Relaxed structures from a DFT study of an O vacancy holding one H in amorphous In-Ga-Zn oxide (In:Ga:Zn = 2:3:1)

They can include metastable forms and reference structures, such as a clean host or a free molecule. Learned potentials proposed many of the starting structures, and made any amorphous part.

A periodic cell (Ga36HIn24O101Zn12, charge +1), relaxed in r2SCAN:
174
Lattice="13.0351 0 0 0 13.0351 0 0 0 13.0351" pbc="T T T"
Ga 1.698 1.053 0.031
Ga 8.601 4.337 0.053
O 0.666 7.882 0.123
O 5.522 9.902 0.216
Ga 5.548 3.301 0.284
O 11.326 6.83 0.273
O 3.521 0.875 0.366
O 6.784 4.632 0.489
Ga 3.593 5.599 0.495
Ga 0.129 6.11 0.595
O 8.404 10.28 0.815
In 6.756 11.58 0.914
O 8.401 0.078 0.951
O 12.533 4.292 1.036
O 7.995 7.517 1.217
Ga 4.352 8.764 1.204
Zn 9.721 6.646 1.347
In 0.287 11.057 1.275
O 1.948 5.541 1.362
O 11.682 9.631 1.415
Ga 12.037 1.204 1.466
O 0.786 1.661 1.532
O 9.572 4.753 1.544
In 9.941 11.582 1.684
O 11.811 12.456 1.78
Ga 4.29 1.101 2.044
O 5.463 2.573 1.986
In 6.438 6.246 1.961
Zn 7.234 1.308 2.126
In 1.228 3.61 2.133
O 4.501 5.494 2.104
O 5.782 12.973 2.053
O 5.772 8.257 2.483
O 2.974 8.667 2.451
O 10.992 2.16 2.629
O 12.995 6.767 2.623
In 11.163 4.241 2.786
In 8.083 9.074 2.758
O 2.941 2.723 2.941
In 11.691 8.293 2.974
H 9.778 10.217 3.009
In 2.007 6.969 3.053
O 7.195 10.951 3.127
Zn 4.457 3.956 3.211
O 9.77 7.552 3.19
O 1.108 11.171 3.163
O 8.135 2.364 3.392
O 9.513 12.816 3.506
O 3.734 0.223 3.583
O 7.25 5.516 3.694
Ga 9.723 1.563 3.831
O 0.015 4.04 3.767
Zn 5.378 12.062 3.904
In 2.663 10.072 4.053
Ga 2.695 1.489 4.353
Zn 7.172 3.674 4.428
Zn 5.597 8.73 4.412
Ga 8.202 11.919 4.354
O 4.606 10.39 4.488
O 0.948 0.973 4.578
O 10.227 4.863 4.632
O 2.379 5.619 4.61
Ga 0.58 12.224 4.647
In 8.771 6.418 4.679
O 12.065 9.339 4.664
O 7.622 8.587 4.848
O 5.269 3.641 4.871
O 6.819 12.9 5.038
Ga 0.664 5.068 5.106
O 2.028 8.285 5.064
O 11.876 12.248 5.222
O 10.329 2.009 5.527
Ga 11.104 10.645 5.545
O 9.247 10.829 5.516
O 5.225 7.309 5.723
O 1.839 11.259 5.707
O 12.856 6.507 5.926
O 2.816 2.279 6.005
Ga 9.879 3.717 6.094
Zn 0.665 2.099 6.165
O 8.041 3.861 6.199
In 3.25 6.906 6.204
In 0.23 8.596 6.196
Ga 4.194 3.492 6.287
Ga 8.008 9.672 6.327
Zn 11.097 0.516 6.559
O 0.456 3.992 6.588
O 8.329 6.803 6.704
O 6.577 10.752 6.759
Ga 6.296 12.638 6.798
O 4.462 12.834 6.819
Ga 3.107 11.553 7.006
Ga 6.433 6.963 7.068
O 3.399 4.949 7.16
O 11.827 10.079 7.19
O 12.661 1.134 7.425
O 10.76 4.598 7.518
Ga 12.149 5.838 7.509
O 7.093 0.902 7.82
O 5.002 2.761 7.766
O 3.683 9.977 7.82
O 9.907 12.643 7.846
In 7.052 3.218 7.893
Ga 9.53 7.487 7.925
O 9.023 9.33 7.886
O 11.325 7.449 7.977
O 6.082 5.511 8.127
O 1.097 8.506 8.053
O 6.412 8.47 8.199
Ga 5.485 10.076 8.197
In 1.704 4.183 8.252
O 3.571 7.25 8.286
Zn 10.315 10.856 8.254
In 3.735 1.219 8.368
O 2.47 12.544 8.424
O 9.19 2.447 8.455
Ga 8.716 0.697 8.639
O 1.883 2.212 8.773
O 0.304 5.574 8.922
Ga 4.309 5.618 8.91
Ga 0.303 1.312 9.089
Ga 2.718 8.735 9.113
O 5.905 11.591 9.15
In 12.536 9.16 9.182
In 10.648 3.519 9.331
O 8.875 7.033 9.586
Zn 7.715 8.798 9.591
O 7.186 3.758 9.892
O 2.999 4.558 9.854
O 11.336 10.697 9.932
O 12.239 2.432 10.043
O 1.61 10.08 10.137
Ga 2.089 11.856 10.063
O 0.541 12.883 10.171
In 7.204 5.776 10.367
O 8.203 0.383 10.478
O 4.007 1.694 10.48
Ga 0.668 6.459 10.53
O 4.367 9.239 10.472
Ga 7.029 11.899 10.516
O 5.097 6.009 10.564
O 2.096 7.643 10.673
O 12.254 7.693 10.706
O 8.033 10.349 10.767
Zn 7.287 2.268 11.016
O 11.021 4.668 10.952
Ga 3.067 3.204 11.097
In 10.404 6.636 11.191
O 6.78 7.863 11.177
Zn 9.903 10.474 11.227
O 3.485 12.092 11.235
Ga 4.904 7.666 11.273
In 12.344 12.027 11.518
Ga 4.609 0.556 11.841
O 1.536 2.511 11.932
O 0.612 5.299 11.919
Ga 1.599 9.009 11.947
Ga 4.31 10.546 11.875
In 12.534 3.443 11.955
O 8.625 5.804 11.963
O 10.063 8.688 11.994
O 5.911 12.149 11.989
O 8.771 2.745 12.22
O 5.976 1.819 12.336
O 12.984 10.121 12.261
O 10.432 11.996 12.321
In 9.558 0.88 12.428
O 3.946 4.014 12.629
In 7.962 8.74 12.561
O 11.542 1.619 12.746
Ga 11.911 8.613 12.816
O 2.967 9.753 12.938
O 0.9 12.474 12.878
O 4.332 7.243 13.026

A periodic cell (Ga36HIn24O101Zn12, charge +1), relaxed in HSE06:
174
Lattice="13.0351 0 0 0 13.0351 0 0 0 13.0351" pbc="T T T"
Ga 1.686 1.053 0.033
O 4.324 7.25 0.002
Ga 8.593 4.332 0.065
O 0.642 7.859 0.087
Ga 5.541 3.318 0.284
O 11.309 6.825 0.271
O 5.449 9.96 0.253
O 3.511 0.862 0.359
O 6.786 4.637 0.511
Ga 3.591 5.607 0.508
Ga 0.118 6.106 0.594
O 8.39 10.285 0.796
O 8.424 0.071 0.941
In 6.75 11.581 0.89
O 12.528 4.301 1.046
O 8 7.523 1.228
Ga 4.34 8.763 1.221
In 0.254 11.08 1.28
O 1.946 5.545 1.369
Zn 9.72 6.638 1.37
O 11.708 9.621 1.418
Ga 12.023 1.218 1.466
O 0.771 1.675 1.524
O 9.58 4.747 1.544
In 9.9 11.616 1.706
O 11.77 12.469 1.755
Ga 4.309 1.079 2.015
O 5.448 2.565 1.971
In 6.44 6.248 1.973
O 5.804 12.969 2.045
Zn 7.248 1.306 2.128
In 1.207 3.62 2.138
O 4.517 5.485 2.098
O 5.775 8.248 2.472
O 2.974 8.649 2.473
O 12.999 6.798 2.61
O 10.999 2.161 2.661
In 8.079 9.078 2.749
In 11.155 4.232 2.791
O 2.91 2.755 2.944
In 11.693 8.304 2.975
H 9.788 10.229 2.983
In 1.99 6.968 3.051
O 7.22 10.95 3.114
Zn 4.451 3.942 3.201
O 9.78 7.57 3.197
O 1.106 11.177 3.156
O 8.132 2.365 3.402
O 9.498 12.828 3.525
O 3.744 0.247 3.559
O 7.271 5.531 3.692
Ga 9.717 1.571 3.848
O 0.004 4.086 3.757
Zn 5.374 12.068 3.899
In 2.651 10.068 4.049
Ga 2.697 1.503 4.328
Zn 7.178 3.69 4.445
Zn 5.598 8.733 4.401
O 4.595 10.389 4.437
Ga 8.199 11.91 4.361
O 0.966 0.969 4.593
O 10.211 4.868 4.629
O 2.364 5.652 4.618
Ga 0.595 12.227 4.649
In 8.777 6.435 4.673
O 12.082 9.333 4.658
O 7.629 8.595 4.833
O 5.271 3.674 4.866
O 6.815 12.877 5.045
Ga 0.666 5.071 5.117
O 2.036 8.298 5.084
O 11.895 12.232 5.231
O 10.318 2.012 5.54
Ga 11.114 10.634 5.532
O 9.257 10.818 5.505
O 5.223 7.33 5.734
O 1.864 11.271 5.697
O 12.856 6.507 5.944
O 2.848 2.276 5.983
Ga 9.879 3.723 6.089
Zn 0.728 2.083 6.211
O 8.046 3.846 6.225
In 3.26 6.904 6.198
In 0.242 8.589 6.187
Ga 4.212 3.493 6.286
Ga 8.014 9.67 6.317
Zn 11.116 0.517 6.557
O 0.492 3.991 6.588
O 8.32 6.814 6.69
O 6.58 10.743 6.747
Ga 6.302 12.631 6.809
O 4.473 12.827 6.842
Ga 3.112 11.558 7.014
Ga 6.428 6.973 7.074
O 3.413 4.949 7.154
O 11.804 10.04 7.17
O 12.668 1.136 7.439
O 10.787 4.571 7.511
Ga 12.151 5.832 7.517
O 5.024 2.74 7.746
O 7.123 0.895 7.808
O 3.685 9.988 7.836
O 9.92 12.644 7.847
In 7.067 3.189 7.905
Ga 9.502 7.484 7.933
O 9.014 9.322 7.875
O 11.295 7.42 7.991
O 6.073 5.53 8.131
O 1.069 8.533 8.054
O 6.402 8.474 8.211
Ga 5.489 10.082 8.186
Zn 10.318 10.853 8.24
In 1.726 4.198 8.25
O 3.537 7.248 8.278
In 3.74 1.229 8.366
O 2.487 12.553 8.428
O 9.194 2.443 8.51
Ga 8.733 0.691 8.647
O 1.883 2.216 8.718
O 0.312 5.564 8.919
Ga 4.313 5.638 8.914
Ga 0.322 1.309 9.096
Ga 2.696 8.734 9.116
In 12.47 9.088 9.149
O 5.941 11.581 9.136
In 10.692 3.499 9.314
O 8.859 7.027 9.593
Zn 7.698 8.796 9.607
O 3.025 4.541 9.845
O 7.164 3.762 9.886
O 11.342 10.652 9.912
O 12.261 2.425 10.053
Ga 2.115 11.852 10.057
O 1.643 10.085 10.152
O 0.564 12.877 10.171
In 7.203 5.769 10.364
O 8.208 0.38 10.472
O 3.982 1.681 10.475
Ga 0.648 6.446 10.536
O 4.358 9.226 10.507
Ga 7.035 11.896 10.521
O 5.112 6.032 10.559
O 2.059 7.64 10.657
O 12.225 7.656 10.687
O 8.044 10.349 10.766
O 11.017 4.651 10.935
Zn 7.294 2.269 11.017
Ga 3.076 3.204 11.107
In 10.4 6.609 11.201
O 6.794 7.869 11.216
Zn 9.908 10.485 11.226
O 3.499 12.082 11.244
Ga 4.925 7.672 11.299
In 12.37 11.972 11.474
Ga 4.613 0.556 11.836
O 1.541 2.51 11.933
O 0.594 5.285 11.92
Ga 1.577 9.001 11.931
Ga 4.248 10.521 11.901
In 12.529 3.443 11.96
O 8.622 5.784 11.956
O 10.078 8.687 11.987
O 5.944 12.188 11.989
O 5.943 1.854 12.313
O 8.738 2.727 12.262
O 12.975 10.107 12.261
O 10.463 12.036 12.251
In 9.572 0.885 12.419
O 3.946 4.034 12.627
In 8.016 8.72 12.564
O 11.509 1.684 12.776
Ga 11.905 8.604 12.825
O 0.863 12.485 12.886
O 2.917 9.732 12.954

A periodic cell (Ga36HIn24O101Zn12, charge -1), relaxed in r2SCAN:
174
Lattice="13.0351 0 0 0 13.0351 0 0 0 13.0351" pbc="T T T"
Ga 8.615 4.282 0.093
O 4.299 7.359 0.166
Ga 5.514 3.324 0.34
O 11.226 6.872 0.268
O 3.532 0.871 0.378
O 6.808 4.587 0.542
Ga 3.578 5.663 0.569
Ga 0.058 6.122 0.595
O 4.867 10.255 0.696
In 6.785 11.385 0.813
O 8.505 13.014 0.892
O 12.511 4.299 1.041
In 0.691 11.048 1.234
O 7.967 7.49 1.251
O 12.131 9.715 1.252
O 1.924 5.594 1.408
Zn 9.698 6.669 1.433
Ga 12.086 1.17 1.454
O 0.821 1.692 1.478
O 9.565 4.755 1.579
Ga 4.433 8.698 1.56
O 9.543 9.682 1.566
In 10.084 11.646 1.624
O 11.972 12.421 1.78
Ga 4.413 1.008 1.999
O 5.465 2.542 2.017
In 6.509 6.174 1.996
O 5.893 12.888 1.986
Zn 7.346 1.181 2.08
In 1.223 3.639 2.137
O 4.567 5.454 2.108
O 12.845 6.824 2.535
O 2.874 8.64 2.517
O 11.054 2.145 2.632
O 5.829 8.173 2.673
In 11.162 4.245 2.799
In 11.612 8.511 2.854
In 8.099 8.931 2.895
O 2.903 2.824 3.014
In 1.793 7.012 3.128
O 7.346 10.878 3.071
O 1.432 11.434 3.104
Zn 4.47 3.934 3.231
O 9.82 7.491 3.339
O 8.171 2.293 3.362
O 9.554 12.783 3.445
O 3.85 0.291 3.585
O 7.305 5.461 3.741
H 10.445 10.191 3.668
Ga 9.785 1.528 3.813
O 13.034 4.08 3.76
Zn 5.394 12.007 3.826
In 2.609 10.039 4.134
Ga 2.772 1.528 4.347
O 12.704 9.46 4.328
Ga 8.212 11.936 4.326
Zn 7.209 3.597 4.42
O 4.601 10.367 4.427
O 1.025 1.017 4.565
O 2.333 5.619 4.604
Zn 5.626 8.758 4.584
Ga 0.655 12.265 4.593
O 10.239 4.769 4.678
In 8.807 6.324 4.79
O 5.31 3.65 4.888
O 7.642 8.595 4.954
Ga 11.149 10.608 5.037
O 6.786 12.883 4.967
Ga 0.647 5.036 5.145
O 11.947 12.262 5.125
O 2.079 8.252 5.167
O 10.33 1.933 5.534
O 9.191 11.034 5.621
O 1.855 11.295 5.736
O 5.251 7.309 5.823
O 2.896 2.256 6.043
O 12.828 6.478 5.953
Ga 9.893 3.626 6.137
In 0.144 8.598 6.145
Zn 0.741 2.063 6.175
O 8.053 3.819 6.21
In 3.266 6.859 6.195
Ga 4.244 3.505 6.31
Ga 8.044 9.777 6.33
Zn 11.165 0.422 6.518
O 0.501 3.935 6.59
O 11.552 9.884 6.695
Ga 6.292 12.646 6.744
O 8.279 6.735 6.785
O 6.524 10.746 6.754
O 4.468 12.862 6.773
Ga 3.131 11.58 7.011
O 3.426 4.952 7.165
Ga 6.427 7.016 7.199
O 12.708 1.099 7.399
O 10.78 4.544 7.532
Ga 12.101 5.855 7.542
O 7.143 0.889 7.746
O 5.055 2.77 7.782
O 3.68 9.987 7.829
In 7.091 3.212 7.937
O 8.945 9.32 7.884
Zn 10.341 10.818 7.893
O 10 12.687 7.881
O 11.254 7.435 7.989
Ga 9.465 7.52 7.965
O 0.938 8.601 8.039
In 1.743 4.191 8.245
Ga 5.483 10.13 8.225
O 6.036 5.576 8.263
O 3.48 7.271 8.291
In 3.767 1.25 8.358
O 6.303 8.482 8.389
O 2.525 12.595 8.422
O 9.182 2.461 8.462
Ga 8.745 0.684 8.613
O 1.895 2.228 8.792
O 0.29 5.516 8.905
Ga 4.288 5.743 9.035
Ga 2.587 8.755 9.015
Ga 0.305 1.321 9.072
O 5.796 11.699 9.118
In 10.637 3.52 9.369
In 12.479 9.098 9.362
O 8.792 7.033 9.617
O 11.269 10.727 9.62
Zn 7.658 8.783 9.756
O 7.165 3.784 9.929
O 3.029 4.589 9.873
O 12.22 2.399 10.045
O 1.717 10.132 10.047
Ga 2.124 11.903 10.043
O 0.527 12.856 10.101
O 8.174 0.446 10.447
In 7.141 5.811 10.447
O 4.04 1.728 10.48
Ga 0.582 6.37 10.544
O 1.924 7.659 10.549
Ga 6.951 11.951 10.487
O 12.105 7.468 10.618
O 8.052 10.493 10.551
O 5.069 6.195 10.685
O 4.244 9.331 10.885
Zn 7.283 2.281 11.042
O 10.997 4.633 11.008
Zn 9.904 10.481 10.953
Ga 3.093 3.23 11.117
In 10.284 6.612 11.238
O 3.4 12.178 11.329
O 6.891 7.972 11.447
In 12.342 11.951 11.425
Ga 5.04 7.831 11.506
O 12.744 9.886 11.643
Ga 4.639 0.575 11.843
Ga 1.438 8.986 11.801
O 1.557 2.494 11.888
O 0.623 5.226 11.939
O 10.021 8.758 11.9
In 12.525 3.405 11.971
O 8.583 5.698 11.968
O 5.924 12.225 11.988
Ga 3.871 10.606 12.2
O 10.44 11.945 12.199
In 9.578 0.829 12.337
O 8.766 2.691 12.269
O 5.955 1.879 12.36
O 3.932 4.077 12.662
O 11.533 1.611 12.757
Ga 11.837 8.634 12.757
In 8.098 9.123 12.841
O 0.835 12.507 12.78
Ga 1.716 1.045 13.021
O 0.574 7.804 12.982
O 2.26 10.075 13.019

A periodic cell (Ga36HIn24O101Zn12, charge -1), relaxed in HSE06:
174
Lattice="13.0351 0 0 0 13.0351 0 0 0 13.0351" pbc="T T T"
Ga 8.598 4.27 0.105
O 4.303 7.362 0.188
Ga 5.505 3.337 0.344
O 11.212 6.874 0.259
O 3.523 0.864 0.375
O 6.806 4.585 0.577
Ga 3.581 5.669 0.586
Ga 0.047 6.13 0.592
O 4.833 10.278 0.73
In 6.771 11.363 0.799
O 8.546 12.998 0.89
O 12.505 4.315 1.049
O 12.163 9.706 1.211
In 0.678 11.069 1.235
O 7.973 7.495 1.267
O 1.923 5.599 1.409
Zn 9.701 6.667 1.446
Ga 12.08 1.179 1.455
O 0.811 1.711 1.472
O 9.574 4.755 1.568
Ga 4.438 8.702 1.575
O 9.583 9.686 1.582
In 10.064 11.657 1.672
O 11.945 12.431 1.771
Ga 4.441 0.982 1.968
O 5.43 2.54 2.005
In 6.513 6.179 2.012
O 5.924 12.882 1.982
Zn 7.393 1.15 2.086
In 1.198 3.656 2.142
O 4.581 5.453 2.11
O 12.855 6.876 2.5
O 2.885 8.631 2.539
O 11.061 2.145 2.656
O 5.837 8.17 2.667
In 11.146 4.235 2.797
In 11.607 8.543 2.819
In 8.122 8.941 2.889
O 2.856 2.877 3.05
In 1.782 7.021 3.109
O 7.385 10.877 3.069
O 1.412 11.411 3.111
Zn 4.462 3.924 3.224
O 9.839 7.506 3.34
O 8.173 2.291 3.371
O 9.541 12.797 3.47
O 3.849 0.311 3.555
O 13.013 4.14 3.747
O 7.328 5.475 3.742
H 10.44 10.224 3.66
Ga 9.785 1.537 3.831
Zn 5.387 12.027 3.839
In 2.617 10.042 4.135
Ga 2.771 1.54 4.327
O 12.677 9.444 4.322
Ga 8.214 11.925 4.345
Zn 7.215 3.611 4.434
O 4.604 10.366 4.391
O 1.04 1.012 4.582
O 2.307 5.668 4.603
Zn 5.637 8.76 4.569
Ga 0.669 12.266 4.603
O 10.219 4.779 4.672
In 8.816 6.351 4.778
O 5.313 3.678 4.883
O 7.654 8.597 4.939
Ga 11.162 10.599 5.04
O 6.787 12.864 4.982
O 11.967 12.245 5.147
Ga 0.643 5.05 5.15
O 2.083 8.279 5.189
O 10.338 1.945 5.541
O 9.192 11.02 5.629
O 1.885 11.31 5.727
O 5.244 7.331 5.832
O 2.927 2.245 6.028
O 12.825 6.484 5.973
Ga 9.896 3.638 6.128
In 0.152 8.595 6.125
Zn 0.796 2.058 6.213
O 8.059 3.787 6.235
In 3.27 6.862 6.183
Ga 4.257 3.509 6.306
Ga 8.039 9.767 6.327
Zn 11.188 0.434 6.523
O 0.535 3.943 6.584
O 11.543 9.846 6.685
O 8.265 6.735 6.767
O 6.522 10.734 6.751
Ga 6.299 12.633 6.762
O 4.482 12.858 6.79
Ga 3.14 11.588 7.02
O 3.427 4.954 7.145
Ga 6.416 7.024 7.203
O 12.723 1.11 7.414
O 10.8 4.524 7.528
Ga 12.102 5.85 7.551
O 7.178 0.867 7.748
O 5.077 2.75 7.757
O 3.678 9.994 7.832
In 7.112 3.142 7.941
O 8.937 9.303 7.873
Zn 10.33 10.813 7.867
O 10.015 12.685 7.873
O 11.217 7.408 8.002
Ga 9.427 7.507 7.971
O 0.891 8.646 8.038
In 1.758 4.216 8.243
Ga 5.481 10.13 8.224
In 3.766 1.269 8.349
O 6.016 5.609 8.282
O 3.441 7.272 8.276
O 6.303 8.489 8.392
O 2.548 12.609 8.428
O 9.195 2.444 8.517
Ga 8.771 0.667 8.633
O 1.897 2.244 8.749
O 0.292 5.516 8.908
Ga 2.54 8.757 8.99
Ga 0.328 1.32 9.083
Ga 4.28 5.778 9.05
O 5.821 11.689 9.115
In 12.358 9.005 9.299
In 10.679 3.502 9.353
O 8.77 7.013 9.62
O 11.247 10.676 9.589
Zn 7.636 8.769 9.786
O 7.139 3.761 9.909
O 3.047 4.584 9.863
Ga 2.164 11.906 10.043
O 12.243 2.394 10.056
O 1.797 10.138 10.075
O 0.557 12.847 10.097
O 8.184 0.433 10.449
In 7.128 5.78 10.417
O 4.014 1.72 10.472
O 1.89 7.661 10.517
Ga 6.956 11.945 10.496
Ga 0.56 6.371 10.56
O 12.058 7.427 10.607
O 8.046 10.485 10.558
O 5.079 6.213 10.692
O 4.28 9.331 10.945
Zn 7.292 2.274 11.05
O 10.98 4.609 10.999
Zn 9.899 10.49 10.954
Ga 3.101 3.236 11.123
In 10.256 6.581 11.255
In 12.372 11.902 11.38
O 3.413 12.173 11.353
Ga 5.065 7.831 11.543
O 6.909 7.964 11.481
O 12.731 9.854 11.578
Ga 4.634 0.58 11.838
Ga 1.423 9 11.761
O 1.563 2.499 11.887
O 0.603 5.215 11.939
O 8.558 5.652 11.943
O 10.009 8.753 11.899
In 12.518 3.41 11.976
O 5.95 12.261 11.995
O 10.478 11.982 12.124
Ga 3.836 10.592 12.226
In 9.603 0.826 12.34
O 5.917 1.912 12.336
O 8.73 2.657 12.325
O 3.933 4.099 12.659
Ga 11.835 8.624 12.726
O 11.511 1.663 12.785
O 0.804 12.522 12.786
O 0.557 7.783 12.914
In 8.107 9.119 12.853
Ga 1.707 1.052 13.021
O 2.216 10.075 13.017

A periodic cell (Ga36In24O102Zn12), relaxed in r2SCAN:
174
Lattice="13.0351 0 0 0 13.0351 0 0 0 13.0351" pbc="T T T"
Ga 1.726 1.043 0.006
Ga 8.628 4.316 0.004
O 0.652 7.856 0
O 2.403 10.088 0.012
O 4.262 7.345 0.114
O 11.289 6.828 0.206
Ga 5.543 3.338 0.305
O 3.539 0.888 0.4
O 6.826 4.626 0.484
Ga 3.595 5.643 0.552
Ga 0.103 6.121 0.576
O 5.157 10.113 0.566
O 8.428 0.049 0.919
O 8.475 10.243 0.896
O 12.529 4.29 1.022
In 6.784 11.547 0.981
O 11.912 9.714 1.161
In 0.617 10.996 1.196
O 8.076 7.51 1.266
O 1.946 5.569 1.397
Zn 9.793 6.595 1.403
Ga 12.077 1.153 1.452
O 0.812 1.673 1.491
O 9.577 4.704 1.515
Ga 4.488 8.668 1.514
In 10.066 11.573 1.635
O 11.951 12.396 1.725
O 5.476 2.605 2.004
In 6.558 6.178 1.999
Ga 4.335 1.119 2.063
Zn 7.288 1.302 2.111
In 1.228 3.624 2.125
O 4.59 5.484 2.093
O 5.828 13 2.081
O 12.905 6.833 2.514
O 2.951 8.643 2.506
O 11.048 2.131 2.622
O 5.888 8.158 2.614
In 11.159 4.223 2.779
In 11.662 8.486 2.843
In 8.246 9.064 2.847
O 2.933 2.771 2.965
In 1.857 7.012 3.095
O 7.206 10.902 3.128
O 1.358 11.366 3.076
Zn 4.459 3.975 3.228
O 9.868 7.426 3.234
O 10.147 10.12 3.247
O 8.176 2.37 3.381
O 9.487 12.831 3.411
O 3.772 0.285 3.607
O 0.003 4.081 3.744
Ga 9.764 1.549 3.811
O 7.313 5.476 3.75
Zn 5.329 12.057 3.893
In 2.612 10.048 4.121
O 12.586 9.535 4.326
Ga 8.158 11.984 4.3
Ga 2.697 1.521 4.362
O 4.594 10.366 4.436
Zn 7.195 3.632 4.461
Zn 5.674 8.773 4.501
O 0.953 0.993 4.552
O 10.233 4.793 4.649
O 2.33 5.62 4.594
Ga 0.581 12.227 4.562
In 8.823 6.387 4.746
O 5.287 3.674 4.883
O 7.696 8.606 4.896
Ga 10.991 10.608 4.931
O 6.757 12.95 4.98
Ga 0.624 5.07 5.125
O 2.006 8.262 5.122
O 11.863 12.235 5.082
O 10.341 1.949 5.527
O 9.149 11.069 5.581
O 1.826 11.311 5.713
O 5.239 7.339 5.769
O 12.792 6.499 5.942
O 2.833 2.29 6.024
Zn 0.625 2.08 6.125
Ga 9.893 3.652 6.098
In 0.062 8.633 6.134
O 8.056 3.799 6.24
In 3.249 6.889 6.159
Ga 4.213 3.502 6.295
Ga 8.033 9.791 6.299
Zn 11.121 0.396 6.501
O 0.459 3.952 6.564
O 11.378 9.811 6.596
O 8.283 6.761 6.748
O 6.512 10.761 6.726
Ga 6.284 12.661 6.742
O 4.457 12.852 6.816
Ga 3.084 11.598 7.01
Ga 6.417 7.007 7.136
O 3.41 4.963 7.153
O 12.667 1.085 7.392
O 10.779 4.513 7.525
Ga 12.083 5.851 7.536
O 7.106 0.874 7.797
O 5.03 2.765 7.762
O 3.663 10.004 7.809
In 7.073 3.188 7.946
Ga 9.46 7.547 7.939
O 8.883 9.349 7.907
Zn 10.364 10.8 7.89
O 9.964 12.661 7.877
O 11.235 7.404 8.044
O 0.919 8.675 8.012
In 1.717 4.164 8.211
O 6.032 5.576 8.215
O 3.456 7.277 8.25
Ga 5.468 10.121 8.179
O 6.27 8.467 8.334
In 3.763 1.248 8.384
O 2.507 12.593 8.447
Ga 8.712 0.635 8.649
O 9.117 2.42 8.585
O 1.892 2.213 8.794
O 0.302 5.533 8.883
Ga 4.256 5.711 8.958
Ga 2.594 8.772 8.975
Ga 0.314 1.284 9.05
O 5.888 11.589 9.182
In 10.666 3.454 9.337
In 12.593 9.204 9.46
O 8.774 7.063 9.594
Zn 7.636 8.828 9.648
O 11.245 10.729 9.643
O 2.987 4.579 9.846
O 7.064 3.78 9.937
O 12.256 2.38 10.042
O 1.721 10.132 10.044
Ga 2.13 11.908 10.082
O 0.517 12.836 10.111
In 7.115 5.811 10.377
O 8.158 0.356 10.487
O 4.052 1.726 10.502
Ga 0.652 6.374 10.51
O 1.981 7.677 10.549
O 5.017 6.145 10.621
Ga 6.967 11.87 10.588
O 12.197 7.52 10.66
O 4.235 9.338 10.835
O 7.996 10.341 10.849
Zn 7.29 2.26 11.009
O 11.012 4.607 10.964
Zn 9.906 10.491 10.995
Ga 3.085 3.232 11.102
In 10.357 6.576 11.12
O 6.773 7.904 11.325
O 3.462 12.176 11.318
Ga 4.91 7.773 11.42
In 12.319 12.039 11.491
O 12.825 9.953 11.691
O 10.102 8.708 11.844
Ga 1.547 9.01 11.831
Ga 4.652 0.586 11.884
O 1.562 2.497 11.909
O 0.642 5.247 11.922
O 8.598 5.793 11.932
In 12.543 3.403 11.961
O 5.925 12.166 12.089
O 8.804 2.73 12.17
Ga 4.016 10.62 12.18
O 10.411 11.955 12.224
In 9.549 0.845 12.384
O 5.996 1.855 12.373
O 3.951 4.068 12.639
In 8.144 8.699 12.588
O 11.543 1.575 12.736
Ga 11.913 8.578 12.668
O 0.885 12.483 12.783
